Relaxed crystal structures

SiAsSe (P-1), relaxed in r2SCAN+rVV10:
{"group": "P-1", "cell": {"a": 4.455, "b": 5.991, "c": 6.33, "alpha": 65.51, "beta": 78.91, "gamma": 89.94}, "sites": [["Si", "2i", 0.001, 0.2543, 0.4983], ["As", "2i", 0.3964, 0.0783, 0.3172], ["Se", "2i", 0.1359, 0.3818, 0.7666]]}

GeSbS (P-1), relaxed in r2SCAN+rVV10:
{"group": "P-1", "cell": {"a": 4.725, "b": 6.357, "c": 6.114, "alpha": 66.9, "beta": 76.76, "gamma": 89.98}, "sites": [["Ge", "2i", -0.0001, 0.2624, 0.5], ["Sb", "2i", 0.4241, 0.0878, 0.2692], ["S", "2i", 0.1381, 0.4058, 0.7497]]}

GeAsS (P-1), relaxed in r2SCAN+rVV10:
{"group": "P-1", "cell": {"a": 4.442, "b": 6.116, "c": 5.968, "alpha": 66.8, "beta": 77.88, "gamma": 89.68}, "sites": [["Ge", "2i", 0.001, 0.2579, 0.4963], ["As", "2i", 0.4129, 0.0728, 0.3011], ["S", "2i", 0.1357, 0.395, 0.7644]]}

SbSiSe (P-1), relaxed in r2SCAN+rVV10:
{"group": "P-1", "cell": {"a": 4.659, "b": 6.317, "c": 6.342, "alpha": 69.17, "beta": 77.36, "gamma": 89.81}, "sites": [["Si", "2i", 0.0003, 0.2623, 0.499], ["Sb", "2i", 0.4098, 0.0749, 0.2863], ["Se", "2i", 0.1408, 0.4095, 0.7504]]}

SnAsS (P-1), relaxed in r2SCAN+rVV10:
{"group": "P-1", "cell": {"a": 4.718, "b": 6.646, "c": 6.022, "alpha": 63.57, "beta": 76.32, "gamma": 89.02}, "sites": [["Sn", "2i", -0.0002, 0.2565, 0.4908], ["As", "2i", 0.432, 0.0769, 0.2912], ["S", "2i", 0.1358, 0.3764, 0.7857]]}
